Relaxed structures from a DFT study of Si on N's site next to interstitial H in Si3N4 (P63/m); on the N site with 3 Si at a mean 1.74 Å

They can include metastable forms, forms that only their symmetry keeps from distorting, and reference structures, such as a clean host or a free molecule. Many lattices were held, and may come from another functional. Learned potentials proposed many of the starting structures, and made any amorphous part.

A supercell with the defect (1 H, 95 N and 73 Si atoms, charge -1, net moment 1 μB), relaxed in HSE06:
169
Lattice="0 -13.173 0 11.4082 -6.5865 0 -3.8027 6.5865 11.6245" pbc="T T T"
Si 11.129 -17.043 0.719
N 8.608 -15.321 0.726
Si 5.387 -14.697 0.72
Si 10.022 -14.314 0.727
N 5.186 -12.975 0.716
N 1.328 -11.175 0.727
N 8.971 -11.224 0.723
Si 7.353 -10.58 0.719
N 7.546 -8.873 0.719
N 4.809 -8.769 0.727
N 0.002 -8.746 0.728
Si 9.2 -8.439 0.722
Si 1.596 -8.123 0.732
Si 6.228 -7.763 0.721
N 1.472 -6.402 0.737
N 5.19 -4.618 0.726
Si 3.606 -3.91 0.733
N 0.997 -2.21 0.726
N 3.791 -2.194 0.727
Si 2.393 -1.164 0.731
Si 10.1 -6.503 0.826
H -0.166 -0.065 1.896
Si 7.82 -15.832 2.183
N 6.225 -15.136 2.173
N 2.408 -13.377 2.179
N 9.999 -13.374 2.184
Si 5.144 -12.036 2.172
Si 2.166 -11.651 2.176
Si 9.827 -11.646 2.188
N 3.773 -10.985 2.173
N 6.565 -11.043 2.182
Si 4.006 -9.272 2.18
N 2.426 -8.568 2.192
N 6.22 -6.8 2.168
Si 1.42 -5.458 2.181
Si 6.02 -5.071 2.18
N 0.037 -4.45 2.175
N 2.802 -4.413 2.182
N 7.589 -4.372 2.22
Si 0.216 -2.736 2.203
N 10.33 -17.349 2.261
N 9.96 -8.892 2.276
Si 9.01 -5.36 2.312
N 8.614 -15.315 3.643
Si 5.39 -14.697 3.626
Si 10.028 -14.309 3.642
N 5.19 -12.976 3.624
N 8.958 -11.251 3.641
N 1.359 -11.189 3.644
Si 7.391 -10.513 3.619
N 4.822 -8.764 3.626
N 7.596 -8.794 3.629
Si 1.613 -8.093 3.649
Si 9.198 -8.129 3.64
Si 6.231 -7.745 3.628
N 1.456 -6.376 3.642
N 5.176 -4.627 3.634
Si 3.597 -3.913 3.637
N 1.025 -2.188 3.637
N 3.8 -2.198 3.634
Si 2.419 -1.154 3.63
Si -0.205 -10.428 3.678
N 0.023 -8.725 3.698
N 9.019 -6.388 3.739
Si 5.18 -12.018 5.064
Si 2.205 -11.649 5.086
N 3.8 -10.977 5.077
N 6.579 -10.994 5.07
Si 4.023 -9.263 5.085
N 2.443 -8.556 5.098
N -1.404 -6.786 5.104
N 6.192 -6.79 5.078
Si 1.385 -5.426 5.086
Si 9.002 -5.426 5.15
Si -1.596 -5.069 5.09
Si 6.021 -5.064 5.085
N -0.002 -4.394 5.081
N 2.784 -4.404 5.089
N 7.613 -4.386 5.111
Si 0.208 -2.676 5.089
Si 7.819 -2.668 5.088
N -1.372 -1.974 5.107
N 6.227 -1.976 5.074
N 2.383 -0.203 5.084
N -1.018 2.208 5.123
N 8.624 -15.341 6.543
N 5.22 -12.967 6.502
N 1.38 -11.198 6.548
N 8.977 -11.199 6.537
Si 7.396 -10.484 6.513
N 4.83 -8.759 6.534
N 7.615 -8.77 6.515
Si 1.597 -8.105 6.543
Si 9.207 -8.099 6.55
Si -1.379 -7.738 6.55
Si 6.232 -7.737 6.53
N 1.411 -6.38 6.534
N 5.176 -4.613 6.533
Si 3.591 -3.906 6.539
N 1.025 -2.183 6.54
N 3.801 -2.191 6.534
Si 5.395 -1.519 6.525
Si 2.42 -1.153 6.537
Si -0.203 -10.486 6.566
N 0.006 -8.773 6.567
N 9.031 -6.375 6.592
Si 5.208 -12.016 7.95
N 3.816 -10.978 7.977
N 6.585 -10.958 7.956
Si 4.022 -9.26 7.988
N 2.431 -8.56 7.992
N -1.419 -6.789 8.003
N 6.201 -6.784 7.974
Si 1.373 -5.435 7.986
Si -1.605 -5.063 7.996
Si 6.011 -5.066 7.985
N -0.007 -4.396 7.989
N 2.776 -4.414 7.985
N 7.606 -4.391 8.01
Si 0.217 -2.682 7.992
Si 7.809 -2.674 7.99
N -1.359 -1.973 7.994
N 6.223 -1.988 7.965
N 2.388 -0.206 7.993
Si -2.412 1.166 8.026
Si 2.224 1.522 7.996
N -1.014 2.19 8.013
Si 7.391 -10.422 9.402
N 4.813 -8.728 9.431
N 7.63 -8.72 9.383
Si 1.593 -8.113 9.445
Si 6.224 -7.722 9.434
N 1.387 -6.391 9.431
N 5.155 -4.661 9.432
N -2.452 -4.604 9.439
Si 3.586 -3.927 9.44
N 1.019 -2.187 9.449
N 3.791 -2.208 9.434
Si -2.188 -1.507 9.441
Si 5.393 -1.545 9.434
Si 2.422 -1.162 9.444
N 5.269 0.193 9.36
N 1.382 1.966 9.449
N -2.785 4.404 9.445
N -0.001 -8.779 9.459
Si -1.388 -7.741 9.454
N -2.343 0.211 9.461
Si -0.199 2.677 9.46
Si 5.25 -11.998 10.829
N 6.515 -10.752 10.812
N 6.168 -2.278 10.799
N 3.808 -10.976 10.867
Si 4.027 -9.264 10.89
N 2.429 -8.556 10.896
N -1.438 -6.789 10.906
N 6.194 -6.79 10.893
Si 1.345 -5.45 10.885
Si -1.636 -5.058 10.903
Si 6.02 -5.065 10.886
N 2.763 -4.456 10.879
N 7.638 -4.454 10.909
N -0.028 -4.401 10.896
Si 0.204 -2.687 10.898
Si 7.823 -2.744 10.879
N -1.376 -1.983 10.897
N 2.396 -0.217 10.9
Si -2.382 1.129 10.918
Si 2.234 1.516 10.899
N -1.003 2.176 10.91
